Relaxed structures from a DFT study of the reaction SiH2Cl2(g) → SiH2Cl* + Cl* (dissociative adsorption) at the two atoms of one dimer (bare Si and bare Si) on otherwise H-covered Si0.5Ge0.5(001)-2×1, strained to the lattice of Si (−2.0%)

They can include metastable forms and reference structures, such as a clean host or a free molecule. Learned potentials proposed many of the starting structures, and made any amorphous part.

A slab (Cl2Ge55H48Si58), relaxed in r2SCAN+rVV10 with the first 64 atoms held:
163
Lattice="15.3748 0 0 0 15.3748 0 0 0 27.5" pbc="T T F"
H 1.922 0.803 6.033
H 5.766 0.766 6
H 9.609 0.803 6.033
H 13.453 0.766 6
H 1.922 3.04 6.033
H 9.609 3.04 6.033
H 5.766 3.078 6
H 13.453 3.078 6
H 1.922 4.647 6.033
H 5.766 4.647 6.033
H 9.609 4.61 6
H 13.453 4.61 6
H 1.922 6.884 6.033
H 5.766 6.884 6.033
H 9.609 6.921 6
H 13.453 6.921 6
H 1.922 8.453 6
H 5.766 8.453 6
H 9.609 8.453 6
H 13.453 8.491 6.033
H 13.453 10.728 6.033
H 1.922 10.765 6
H 5.766 10.765 6
H 9.609 10.765 6
H 1.922 12.335 6.033
H 5.766 12.335 6.033
H 9.609 12.297 6
H 13.453 12.335 6.033
H 1.922 14.571 6.033
H 5.766 14.571 6.033
H 9.609 14.609 6
H 13.453 14.571 6.033
Si 1.922 1.922 7.018
Ge 5.766 1.922 7.018
Si 9.609 1.922 7.018
Ge 13.453 1.922 7.018
Si 1.922 5.766 7.018
Si 5.766 5.766 7.018
Ge 9.609 5.766 7.018
Ge 13.453 5.766 7.018
Ge 1.922 9.609 7.018
Ge 5.766 9.609 7.018
Ge 9.609 9.609 7.018
Si 13.453 9.609 7.018
Si 1.922 13.453 7.018
Si 5.766 13.453 7.018
Ge 9.609 13.453 7.018
Si 13.453 13.453 7.018
Si 0 1.922 8.424
Ge 3.844 1.922 8.424
Si 7.687 1.922 8.424
Ge 11.531 1.922 8.424
Ge 0 5.766 8.424
Si 3.844 5.766 8.424
Ge 7.687 5.766 8.424
Ge 11.531 5.766 8.424
Ge 0 9.609 8.424
Si 3.844 9.609 8.424
Si 7.687 9.609 8.424
Si 11.531 9.609 8.424
Ge 0 13.453 8.424
Ge 3.844 13.453 8.424
Si 7.687 13.453 8.424
Si 11.531 13.453 8.424
Si 7.681 0.001 9.782
Si 15.339 0.028 9.813
Ge 7.659 3.819 9.835
Si 11.588 3.841 9.824
Ge 15.322 3.814 9.843
Si 3.872 3.871 9.792
Ge 3.846 7.69 9.817
Ge 7.678 7.714 9.847
Ge 11.543 7.718 9.845
Si 15.371 7.688 9.819
Ge 3.859 11.497 9.84
Si 7.686 11.531 9.776
Si 11.542 11.532 9.775
Si 15.363 11.529 9.82
Ge 3.839 0 9.866
Ge 11.558 15.344 9.86
Si 1.893 7.713 11.146
Si 1.892 11.507 11.143
Si 9.611 11.546 11.089
Si 9.571 15.362 11.148
Si 1.867 0.02 11.154
Ge 1.954 3.824 11.156
Ge 9.654 3.81 11.16
Si 9.611 7.728 11.192
Si 13.487 0 11.293
Si 13.425 3.813 11.301
Ge 5.727 3.853 11.315
Ge 5.754 7.699 11.337
Ge 13.494 7.705 11.299
Ge 5.817 11.512 11.299
Ge 13.447 11.542 11.263
Ge 5.802 15.369 11.295
Si 1.924 1.898 12.513
Si 9.592 1.877 12.501
Ge 1.911 5.796 12.521
Ge 9.591 5.786 12.538
Si 1.908 9.612 12.482
Si 9.567 9.662 12.465
Ge 1.899 13.447 12.486
Si 9.581 13.438 12.451
Si 13.441 1.907 12.688
Si 13.497 9.625 12.72
Si 13.485 13.473 12.7
Ge 5.722 1.916 12.786
Ge 13.495 5.74 12.756
Ge 5.782 5.773 12.818
Ge 5.794 9.612 12.835
Ge 5.778 13.442 12.786
Ge 11.442 13.452 13.948
Ge 0.064 1.948 14.002
Si 3.683 1.902 14.042
Ge 11.437 1.918 13.999
Si 0.106 9.611 13.987
Si 3.691 9.604 14.007
Ge 11.452 9.63 13.963
Si 0.067 13.42 14.011
Si 3.716 13.442 14.028
Si 7.836 13.423 14.015
Ge 7.795 1.896 14.065
Ge 11.478 5.73 14.129
Si 0.115 5.778 14.076
Ge 3.733 5.802 14.12
Si 7.864 9.555 14.075
Ge 7.81 5.873 14.175
Si 10.473 7.704 14.92
Si 0.645 11.516 15.239
Ge 3.088 3.809 15.342
Si 10.833 3.793 15.326
Si 0.655 3.86 15.296
Si 0.687 7.724 15.256
Si 3.084 7.756 15.302
Ge 3.086 11.522 15.28
Si 8.372 11.514 15.254
Ge 10.802 11.541 15.295
Ge 0.639 15.341 15.295
Ge 3.126 15.35 15.31
Si 8.392 15.311 15.282
Ge 10.822 15.352 15.307
Ge 8.408 3.844 15.379
Si 8.243 7.78 15.614
H 0.14 7.774 16.64
H 0.078 11.497 16.619
H 7.824 11.551 16.641
H 11.433 3.726 16.688
H 0.077 3.819 16.671
H 3.602 7.823 16.699
H 11.459 7.948 16.699
H 3.642 11.505 16.711
H 11.426 11.54 16.698
H 7.828 15.284 16.664
H 11.428 15.319 16.717
H 0.055 15.356 16.716
H 3.685 15.352 16.74
H 3.646 3.759 16.771
H 7.882 3.777 16.822
Cl 13.274 6.029 17.789
Si 12.194 7.737 17.995
Cl 13.39 9.356 18.261
H 11.25 7.599 19.114

A slab (Cl2Ge55H48Si58), relaxed in r2SCAN+rVV10 with the first 64 atoms held:
163
Lattice="15.3748 0 0 0 15.3748 0 0 0 27.5" pbc="T T F"
H 1.922 0.803 6.033
H 5.766 0.766 6
H 9.609 0.803 6.033
H 13.453 0.766 6
H 1.922 3.04 6.033
H 9.609 3.04 6.033
H 5.766 3.078 6
H 13.453 3.078 6
H 1.922 4.647 6.033
H 5.766 4.647 6.033
H 9.609 4.61 6
H 13.453 4.61 6
H 1.922 6.884 6.033
H 5.766 6.884 6.033
H 9.609 6.921 6
H 13.453 6.921 6
H 1.922 8.453 6
H 5.766 8.453 6
H 9.609 8.453 6
H 13.453 8.491 6.033
H 13.453 10.728 6.033
H 1.922 10.765 6
H 5.766 10.765 6
H 9.609 10.765 6
H 1.922 12.335 6.033
H 5.766 12.335 6.033
H 9.609 12.297 6
H 13.453 12.335 6.033
H 1.922 14.571 6.033
H 5.766 14.571 6.033
H 9.609 14.609 6
H 13.453 14.571 6.033
Si 1.922 1.922 7.018
Ge 5.766 1.922 7.018
Si 9.609 1.922 7.018
Ge 13.453 1.922 7.018
Si 1.922 5.766 7.018
Si 5.766 5.766 7.018
Ge 9.609 5.766 7.018
Ge 13.453 5.766 7.018
Ge 1.922 9.609 7.018
Ge 5.766 9.609 7.018
Ge 9.609 9.609 7.018
Si 13.453 9.609 7.018
Si 1.922 13.453 7.018
Si 5.766 13.453 7.018
Ge 9.609 13.453 7.018
Si 13.453 13.453 7.018
Si 0 1.922 8.424
Ge 3.844 1.922 8.424
Si 7.687 1.922 8.424
Ge 11.531 1.922 8.424
Ge 0 5.766 8.424
Si 3.844 5.766 8.424
Ge 7.687 5.766 8.424
Ge 11.531 5.766 8.424
Ge 0 9.609 8.424
Si 3.844 9.609 8.424
Si 7.687 9.609 8.424
Si 11.531 9.609 8.424
Ge 0 13.453 8.424
Ge 3.844 13.453 8.424
Si 7.687 13.453 8.424
Si 11.531 13.453 8.424
Si 7.68 0.001 9.783
Si 15.34 0.028 9.812
Ge 7.66 3.819 9.836
Si 11.59 3.841 9.823
Ge 15.324 3.814 9.842
Si 3.874 3.871 9.792
Ge 3.847 7.69 9.818
Ge 7.675 7.713 9.847
Ge 11.542 7.717 9.845
Si 15.372 7.687 9.819
Ge 3.858 11.497 9.841
Si 7.683 11.532 9.774
Si 11.542 11.533 9.774
Si 15.363 11.529 9.819
Ge 3.839 0 9.867
Ge 11.558 15.344 9.86
Si 1.893 7.713 11.146
Si 1.891 11.506 11.144
Si 9.608 11.552 11.082
Si 9.57 15.362 11.148
Si 1.867 0.019 11.155
Ge 1.955 3.823 11.157
Ge 9.658 3.811 11.159
Si 9.608 7.732 11.191
Si 13.426 3.811 11.299
Ge 5.728 3.854 11.318
Ge 5.754 7.699 11.342
Ge 13.494 7.705 11.298
Ge 5.816 11.512 11.301
Ge 13.448 11.542 11.262
Ge 5.802 15.368 11.297
Si 13.488 15.373 11.291
Si 1.925 1.897 12.515
Si 9.592 1.877 12.499
Ge 1.913 5.797 12.52
Ge 9.587 5.789 12.54
Si 1.905 9.611 12.485
Si 9.563 9.671 12.456
Ge 1.899 13.446 12.488
Si 9.58 13.439 12.451
Si 13.444 1.905 12.685
Si 13.496 9.624 12.717
Si 13.486 13.472 12.699
Ge 5.722 1.916 12.789
Ge 13.496 5.739 12.753
Ge 5.78 5.774 12.825
Ge 5.791 9.613 12.84
Ge 5.778 13.441 12.79
Ge 11.448 9.631 13.948
Ge 11.443 13.446 13.948
Ge 0.064 1.948 14.004
Si 3.682 1.902 14.045
Ge 11.44 1.909 13.991
Si 0.102 9.61 13.989
Si 3.687 9.603 14.012
Si 0.066 13.418 14.012
Si 3.714 13.44 14.03
Si 7.838 13.422 14.018
Ge 7.797 1.894 14.065
Ge 11.482 5.727 14.133
Si 0.117 5.777 14.073
Ge 3.73 5.802 14.125
Si 7.866 9.564 14.074
Ge 7.811 5.865 14.185
Si 10.462 7.707 14.881
Si 0.64 11.514 15.241
Ge 3.086 3.808 15.346
Si 10.837 3.783 15.316
Si 0.654 3.861 15.298
Si 0.681 7.722 15.258
Si 3.079 7.755 15.308
Ge 3.081 11.521 15.284
Si 8.379 11.516 15.261
Ge 10.809 11.534 15.294
Ge 0.637 15.34 15.297
Ge 3.125 15.349 15.313
Si 8.395 15.31 15.283
Ge 10.825 15.347 15.305
Ge 8.413 3.836 15.387
Si 8.26 7.783 15.602
H 13.45 5.869 16.503
H 0.125 7.765 16.642
H 0.068 11.492 16.62
H 7.835 11.545 16.65
H 11.456 3.712 16.673
H 0.07 3.829 16.672
H 3.599 7.821 16.705
H 3.637 11.504 16.715
H 11.444 11.527 16.692
H 7.832 15.286 16.665
H 11.434 15.322 16.714
H 0.053 15.356 16.717
H 3.684 15.351 16.742
H 3.643 3.761 16.776
H 7.892 3.768 16.83
Cl 12.495 8.43 17.416
Si 12.896 6.441 17.744
H 11.637 5.805 18.166
Cl 14.279 6.251 19.226

A slab (Cl2Ge55H48Si58), relaxed in r2SCAN+rVV10 with the first 64 atoms held:
163
Lattice="15.3748 0 0 0 15.3748 0 0 0 27.5" pbc="T T F"
H 1.922 0.803 6.033
H 5.766 0.766 6
H 9.609 0.803 6.033
H 13.453 0.766 6
H 1.922 3.04 6.033
H 9.609 3.04 6.033
H 5.766 3.078 6
H 13.453 3.078 6
H 1.922 4.647 6.033
H 5.766 4.647 6.033
H 9.609 4.61 6
H 13.453 4.61 6
H 1.922 6.884 6.033
H 5.766 6.884 6.033
H 9.609 6.921 6
H 13.453 6.921 6
H 1.922 8.453 6
H 5.766 8.453 6
H 9.609 8.453 6
H 13.453 8.491 6.033
H 13.453 10.728 6.033
H 1.922 10.765 6
H 5.766 10.765 6
H 9.609 10.765 6
H 1.922 12.335 6.033
H 5.766 12.335 6.033
H 9.609 12.297 6
H 13.453 12.335 6.033
H 1.922 14.571 6.033
H 5.766 14.571 6.033
H 9.609 14.609 6
H 13.453 14.571 6.033
Si 1.922 1.922 7.018
Ge 5.766 1.922 7.018
Si 9.609 1.922 7.018
Ge 13.453 1.922 7.018
Si 1.922 5.766 7.018
Si 5.766 5.766 7.018
Ge 9.609 5.766 7.018
Ge 13.453 5.766 7.018
Ge 1.922 9.609 7.018
Ge 5.766 9.609 7.018
Ge 9.609 9.609 7.018
Si 13.453 9.609 7.018
Si 1.922 13.453 7.018
Si 5.766 13.453 7.018
Ge 9.609 13.453 7.018
Si 13.453 13.453 7.018
Si 0 1.922 8.424
Ge 3.844 1.922 8.424
Si 7.687 1.922 8.424
Ge 11.531 1.922 8.424
Ge 0 5.766 8.424
Si 3.844 5.766 8.424
Ge 7.687 5.766 8.424
Ge 11.531 5.766 8.424
Ge 0 9.609 8.424
Si 3.844 9.609 8.424
Si 7.687 9.609 8.424
Si 11.531 9.609 8.424
Ge 0 13.453 8.424
Ge 3.844 13.453 8.424
Si 7.687 13.453 8.424
Si 11.531 13.453 8.424
Si 7.68 0.001 9.781
Si 15.34 0.028 9.811
Ge 7.663 3.821 9.839
Si 11.59 3.842 9.824
Ge 15.324 3.815 9.843
Si 3.873 3.871 9.792
Ge 3.846 7.69 9.818
Ge 7.678 7.713 9.848
Ge 11.542 7.717 9.846
Si 15.371 7.687 9.819
Ge 3.858 11.497 9.841
Si 7.682 11.532 9.774
Si 11.541 11.533 9.774
Si 15.363 11.529 9.819
Ge 3.84 -0.001 9.866
Ge 11.558 15.344 9.859
Si 1.893 7.711 11.146
Si 1.891 11.505 11.144
Si 9.606 11.551 11.083
Si 9.57 15.364 11.146
Si 1.868 0.018 11.152
Ge 1.956 3.824 11.158
Ge 9.66 3.817 11.165
Si 9.611 7.73 11.194
Si 13.488 -0.001 11.29
Si 13.426 3.812 11.3
Ge 5.728 3.855 11.317
Ge 5.754 7.699 11.34
Ge 13.494 7.703 11.299
Ge 5.815 11.51 11.301
Ge 13.447 11.542 11.259
Ge 5.803 15.367 11.295
Si 9.579 13.44 12.449
Si 1.927 1.895 12.51
Si 9.592 1.879 12.498
Ge 1.91 5.796 12.524
Si 1.905 9.609 12.483
Si 9.561 9.67 12.456
Ge 1.899 13.446 12.486
Ge 9.6 5.794 12.555
Si 13.444 1.905 12.684
Si 13.496 9.625 12.712
Si 13.485 13.472 12.697
Ge 5.723 1.914 12.785
Ge 13.496 5.737 12.757
Ge 5.78 5.776 12.823
Ge 5.789 9.611 12.841
Ge 5.778 13.441 12.788
Ge 11.448 9.632 13.943
Ge 11.442 13.449 13.944
Ge 0.067 1.945 13.998
Si 3.685 1.899 14.04
Ge 11.439 1.913 13.991
Si 0.1 9.608 13.985
Si 3.684 9.6 14.013
Si 0.065 13.418 14.01
Si 3.714 13.439 14.029
Si 7.837 13.422 14.017
Ge 7.796 1.894 14.063
Si 0.114 5.774 14.08
Ge 3.73 5.805 14.125
Si 7.863 9.56 14.074
Ge 11.496 5.73 14.158
Ge 7.81 5.871 14.184
Si 10.469 7.71 14.89
Si 0.639 11.512 15.237
Ge 3.093 3.805 15.338
Si 10.833 3.779 15.325
Si 0.663 3.852 15.293
Si 0.665 7.722 15.265
Si 3.067 7.754 15.313
Ge 3.08 11.52 15.282
Si 8.377 11.515 15.257
Ge 10.807 11.537 15.288
Ge 0.638 15.339 15.294
Ge 3.125 15.348 15.31
Si 8.395 15.311 15.282
Ge 10.825 15.349 15.303
Ge 8.409 3.84 15.382
Si 8.256 7.784 15.609
H 0.089 7.774 16.64
H 0.066 11.49 16.615
H 7.836 11.546 16.648
H 11.431 3.686 16.686
H 0.098 3.794 16.671
H 3.59 7.822 16.708
H 3.634 11.504 16.714
H 11.442 11.536 16.686
H 7.832 15.286 16.664
H 11.433 15.321 16.713
H 0.054 15.358 16.714
H 3.684 15.351 16.74
H 3.648 3.753 16.769
H 7.887 3.769 16.826
Cl 11.969 8.468 17.556
H 10.631 5.94 17.825
Cl 13.481 5.538 18.011
Si 11.8 6.611 18.422
H 11.691 6.801 19.877
